Relaxed crystal structures

Bi4Ta2O11 (P-1), relaxed in r2SCAN+rVV10:
{"group": "P-1", "cell": {"a": 6.574, "b": 7.649, "c": 9.838, "alpha": 79, "beta": 90.14, "gamma": 89.9}, "sites": [["Bi", "2i", 0.0738, 0.0486, 0.3203], ["Bi", "2i", 0.1189, 0.546, 0.3356], ["Bi", "2i", 0.2504, 0.873, 0.0212], ["Bi", "2i", 0.2591, 0.374, 0.0193], ["Ta", "2i", 0.4045, 0.2019, 0.6889], ["Ta", "2i", 0.4093, 0.7026, 0.6874], ["O", "2i", 0.043, 0.0898, 0.1054], ["O", "2i", 0.0921, 0.6134, 0.1193], ["O", "2i", 0.1251, 0.2584, 0.6445], ["O", "2i", 0.1252, 0.6568, 0.6672], ["O", "2i", 0.2858, 0.2712, 0.2616], ["O", "2i", 0.2905, 0.8545, 0.2627], ["O", "2i", 0.333, 0.946, 0.7131], ["O", "2i", 0.3832, 0.1744, 0.8947], ["O", "2i", 0.4088, 0.6353, 0.9014], ["O", "2i", 0.4761, 0.4534, 0.6839], ["O", "2i", 0.4954, 0.7861, 0.5006]]}

NaBiO3 (Pnma), relaxed in r2SCAN+rVV10:
{"group": "Pnma", "cell": {"a": 5.718, "b": 7.988, "c": 5.586}, "sites": [["Na", "4c", 0.0519, 0.25, 0.9876], ["Bi", "4b", 0, 0, 0.5], ["O", "4c", 0.4552, 0.25, 0.1119], ["O", "8d", 0.303, 0.0585, 0.6919]]}
